Relaxed crystal structures

Na2TiO2S (C2/c), relaxed in r2SCAN:
{"group": "C2/c", "cell": {"a": 5.744, "b": 13.242, "c": 5.393, "beta": 92.56}, "sites": [["Na", "4e", 0, 0.0674, 0.25], ["Na", "4e", 0, 0.7529, 0.25], ["Ti", "4e", 0, 0.4564, 0.25], ["O", "8f", 0.2135, 0.4914, 0.9953], ["S", "4e", 0, 0.282, 0.25]]}

Na6Si2O7 (P1), relaxed in r2SCAN:
{"group": "P1", "cell": {"a": 5.72, "b": 6.106, "c": 5.823, "alpha": 80.34, "beta": 72.82, "gamma": 88.39}, "sites": [["Na", "1a", 0.48, 0.26, 0.44], ["Na", "1a", 0.0975, 0.73, 0.8612], ["Na", "1a", 0.6988, 0.763, 0.2684], ["Na", "1a", 0.6065, 0.9035, 0.7826], ["Na", "1a", 0.5115, 0.4112, 0.9678], ["Na", "1a", 1.0267, 0.4158, 0.461], ["Si", "1a", 0.0114, 0.242, 0.0124], ["Si", "1a", 0.2015, 0.8714, 0.3534], ["O", "1a", 0.2236, 0.3643, 0.7757], ["O", "1a", 0.8291, 0.4227, 0.1525], ["O", "1a", 0.8488, 1.0589, 0.9552], ["O", "1a", 0.1695, 0.1332, 0.2106], ["O", "1a", 0.3316, 0.7159, 0.1489], ["O", "1a", -0.0652, 0.7687, 0.5184], ["O", "1a", 0.3782, 0.9058, 0.5173]]}

Na6Si2O7 (P1), relaxed in r2SCAN:
{"group": "P1", "cell": {"a": 5.545, "b": 8.235, "c": 5.796, "alpha": 66.17, "beta": 120.62, "gamma": 89.55}, "sites": [["Na", "1a", 0.568, 0.918, 0.937], ["Na", "1a", 0.5447, 0.3792, 0.9169], ["Na", "1a", 0.96, 0.6256, 0.9224], ["Na", "1a", 0.6882, 0.5416, 0.4011], ["Na", "1a", 0.6851, 0.0059, 0.4136], ["Na", "1a", 0.2906, 0.2845, 0.465], ["Si", "1a", 0.0606, 0.1481, 0.9634], ["Si", "1a", 0.2209, 0.7431, 0.5068], ["O", "1a", 0.3135, 0.1578, 0.8979], ["O", "1a", 0.9878, 0.3268, 0.9958], ["O", "1a", 0.7636, 0.1286, 0.7098], ["O", "1a", 0.2208, 0.9606, 0.3116], ["O", "1a", 0.2699, 0.6037, 0.389], ["O", "1a", 0.9078, 0.7607, 0.4648], ["O", "1a", 0.4929, 0.6697, 0.8612]]}

Na6Si2O7 (P1), relaxed in r2SCAN:
{"group": "P1", "cell": {"a": 5.618, "b": 5.638, "c": 7.767, "alpha": 70.71, "beta": 55.43, "gamma": 74}, "sites": [["Na", "1a", 0.406, 0.688, 0.469], ["Na", "1a", 0.9358, 0.1791, 0.3829], ["Na", "1a", 0.6239, 0.1285, 0.161], ["Na", "1a", 0.4467, 0.2135, 0.8693], ["Na", "1a", 0.83, 0.6598, 0.9745], ["Na", "1a", 0.7899, 0.688, 0.6238], ["Si", "1a", 0.1999, 0.7172, 0.1198], ["Si", "1a", 0.1682, 0.1131, 0.7038], ["O", "1a", 0.1244, 0.9345, 0.9424], ["O", "1a", 0.8954, 0.5987, 0.2986], ["O", "1a", 0.3053, 0.8766, 0.2023], ["O", "1a", 0.4602, 0.5088, -0.0008], ["O", "1a", 0.9206, 0.0314, 0.6951], ["O", "1a", 0.4959, 0.0402, 0.5147], ["O", "1a", 0.1195, 0.3984, 0.7312]]}

Na6Si2O7 (P1), no spin, relaxed in r2SCAN:
{"group": "P1", "cell": {"a": 5.528, "b": 6.442, "c": 5.783, "alpha": 79.38, "beta": 102.72, "gamma": 79.31}, "sites": [["Na", "1a", 0.192, 0.256, 0.317], ["Na", "1a", 0.2076, 0.9881, 0.8438], ["Na", "1a", 0.1825, 0.4627, 0.778], ["Na", "1a", 0.7229, 0.0733, 0.1771], ["Na", "1a", 0.731, 0.5526, 0.1887], ["Na", "1a", 0.7071, 0.8577, 0.6083], ["Si", "1a", 0.2752, 0.7198, 0.3238], ["Si", "1a", 0.6925, 0.3103, 0.6941], ["O", "1a", 0.5079, 0.562, 0.5689], ["O", "1a", 0.503, 0.1523, 0.7474], ["O", "1a", 0.0108, 0.7391, 0.406], ["O", "1a", 0.2742, 0.6029, 0.0986], ["O", "1a", 0.3742, 0.9397, 0.2653], ["O", "1a", 0.8548, 0.2301, 0.5112], ["O", "1a", 0.8785, 0.327, 0.9448]]}

Na6Si2O7 (P1), relaxed in r2SCAN:
{"group": "P1", "cell": {"a": 5.527, "b": 6.442, "c": 5.783, "alpha": 79.37, "beta": 102.71, "gamma": 79.32}, "sites": [["Na", "1a", 0.192, 0.256, 0.317], ["Na", "1a", 0.2075, 0.9882, 0.8435], ["Na", "1a", 0.1826, 0.4629, 0.7778], ["Na", "1a", 0.7231, 0.0733, 0.177], ["Na", "1a", 0.7311, 0.5527, 0.1886], ["Na", "1a", 0.7071, 0.8579, 0.6081], ["Si", "1a", 0.2752, 0.7198, 0.3237], ["Si", "1a", 0.6925, 0.3105, 0.694], ["O", "1a", 0.508, 0.5622, 0.5688], ["O", "1a", 0.503, 0.1525, 0.7474], ["O", "1a", 0.0109, 0.7391, 0.4059], ["O", "1a", 0.2742, 0.6028, 0.0986], ["O", "1a", 0.3741, 0.9397, 0.265], ["O", "1a", 0.8547, 0.2304, 0.511], ["O", "1a", 0.8786, 0.3271, 0.9447]]}

Na5LiSi2O7 (P1), relaxed in r2SCAN:
{"group": "P1", "cell": {"a": 5.574, "b": 5.531, "c": 7.707, "alpha": 70.16, "beta": 54.65, "gamma": 73.24}, "sites": [["Na", "1a", 0.406, 0.688, 0.469], ["Li", "1a", 0.8926, 0.1641, 0.4234], ["Na", "1a", 0.6009, 0.1493, 0.1811], ["Na", "1a", 0.4227, 0.2098, 0.8903], ["Na", "1a", 0.8238, 0.6596, 0.9739], ["Na", "1a", 0.8036, 0.6688, 0.6162], ["Si", "1a", 0.1763, 0.7043, 0.1312], ["Si", "1a", 0.1655, 0.1112, 0.7083], ["O", "1a", 0.0836, 0.9266, 0.9595], ["O", "1a", 0.894, 0.5411, 0.3024], ["O", "1a", 0.2423, 0.8755, 0.2332], ["O", "1a", 0.4686, 0.5198, 0.9932], ["O", "1a", 0.9267, 0.048, 0.6779], ["O", "1a", 0.5073, 0.0271, 0.5276], ["O", "1a", 0.1239, 0.399, 0.7363]]}

Na5LiSi2O7 (P1), relaxed in r2SCAN:
{"group": "P1", "cell": {"a": 5.498, "b": 5.601, "c": 6.486, "alpha": 99.73, "beta": 99.08, "gamma": 108.73}, "sites": [["Na", "1a", 0, 0, 0], ["Na", "1a", 0.0067, 0.9205, 0.4874], ["Na", "1a", 0.1141, 0.5501, 0.1796], ["Na", "1a", 0.487, 0.0464, 0.7418], ["Na", "1a", 0.5097, 0.4839, 0.5088], ["Li", "1a", 0.5822, 0.4783, 0.0096], ["Si", "1a", 0.0259, 0.4425, 0.6946], ["Si", "1a", 0.585, 0.037, 0.2687], ["O", "1a", 0.1907, 0.638, 0.5674], ["O", "1a", 0.2074, 0.3034, 0.8154], ["O", "1a", 0.3005, 0.0482, 0.2916], ["O", "1a", 0.5991, 0.7473, 0.2404], ["O", "1a", 0.7024, 0.1887, 0.0946], ["O", "1a", 0.7797, 0.1951, 0.5164], ["O", "1a", 0.8658, 0.576, 0.8384]]}

Na6Si2O7 (P1), relaxed in r2SCAN:
{"group": "P1", "cell": {"a": 6.119, "b": 5.796, "c": 5.866, "alpha": 96.33, "beta": 95.11, "gamma": 93.79}, "sites": [["Na", "1a", 0.45, 0.08, 0.7], ["Na", "1a", 0.762, 0.4839, 0.8765], ["Na", "1a", 0.9645, 0.829, 0.2994], ["Na", "1a", 0.6949, 0.2464, 0.2731], ["Na", "1a", 0.3887, 0.7801, 0.0896], ["Na", "1a", 0.1073, 0.3921, 0.5769], ["Si", "1a", 0.2305, 0.2689, 0.1183], ["Si", "1a", 0.89, 0.9468, 0.7867], ["O", "1a", 0.1416, 0.0432, 0.9173], ["O", "1a", 0.4348, 0.3947, 0.0081], ["O", "1a", 0.0392, 0.4416, 0.17], ["O", "1a", 0.3095, 0.139, 0.3417], ["O", "1a", 0.7235, 0.9135, 0.9855], ["O", "1a", 0.9275, 0.7038, 0.641], ["O", "1a", 0.811, 0.1397, 0.6229]]}

Na6Si2O7 (C2), relaxed in r2SCAN:
{"group": "C2", "cell": {"a": 8.143, "b": 9.171, "c": 5.873, "beta": 91.82}, "sites": [["Na", "2a", 0, 0.33, 0], ["Na", "2a", 0, 0.6639, 0], ["Na", "4c", 0.8422, 0.8473, 0.3508], ["Na", "4c", 0.2099, 0.1583, 0.6862], ["Si", "4c", 0.1676, 0.0059, 0.1368], ["O", "2a", 0, 0.0804, 0], ["O", "4c", 0.223, 0.1289, 0.3192], ["O", "4c", 0.1168, 0.8509, 0.25], ["O", "4c", 0.2971, 0.9852, 0.9338]]}

Na5LiSi2O7 (P-1), relaxed in r2SCAN:
{"group": "P-1", "cell": {"a": 5.604, "b": 6.421, "c": 10.628, "alpha": 101.06, "beta": 102.34, "gamma": 100.57}, "sites": [["Na", "2i", 0.1314, 0.4855, 0.3706], ["Na", "2i", 0.1611, 0.9736, 0.3718], ["Na", "2i", 0.1771, 0.9314, 0.9001], ["Na", "2i", 0.1799, 0.4247, 0.9124], ["Li", "2i", 0.4162, 0.7946, 0.1381], ["Na", "2i", 0.3458, 0.8597, 0.6122], ["Si", "2i", 0.3121, 0.3041, 0.6333], ["Si", "2i", 0.3766, 0.285, 0.154], ["O", "2i", 0.0614, 0.2686, 0.5153], ["O", "2i", 0.1579, 0.4197, 0.1356], ["O", "2i", 0.2546, 0.1715, 0.7446], ["O", "2i", 0.2719, 0.0479, 0.1811], ["O", "2i", 0.3907, 0.5736, 0.71], ["O", "2i", 0.4649, 0.7707, 0.4227], ["O", "2i", 0.5039, 0.2569, 0.0305]]}

Na5LiSi2O7 (P1), relaxed in r2SCAN:
{"group": "P1", "cell": {"a": 6.061, "b": 5.659, "c": 5.904, "alpha": 96.36, "beta": 92.67, "gamma": 91.79}, "sites": [["Na", "1a", 0.45, 0.08, 0.7], ["Na", "1a", 0.7741, 0.4616, 0.8918], ["Na", "1a", 0.9755, 0.8131, 0.3087], ["Na", "1a", 0.6808, 0.2081, 0.2712], ["Na", "1a", 0.3928, 0.7599, 0.0787], ["Li", "1a", 0.039, 0.3696, 0.5228], ["Si", "1a", 0.2268, 0.2447, 0.1299], ["Si", "1a", 0.9083, 0.9225, 0.7888], ["O", "1a", 0.1489, 0.0218, 0.9252], ["O", "1a", 0.436, 0.374, 0.0279], ["O", "1a", 0.0213, 0.411, 0.1921], ["O", "1a", 0.3014, 0.1064, 0.3477], ["O", "1a", 0.7304, 0.8911, 0.9829], ["O", "1a", 0.9618, 0.6707, 0.6511], ["O", "1a", 0.8318, 0.1184, 0.6194]]}
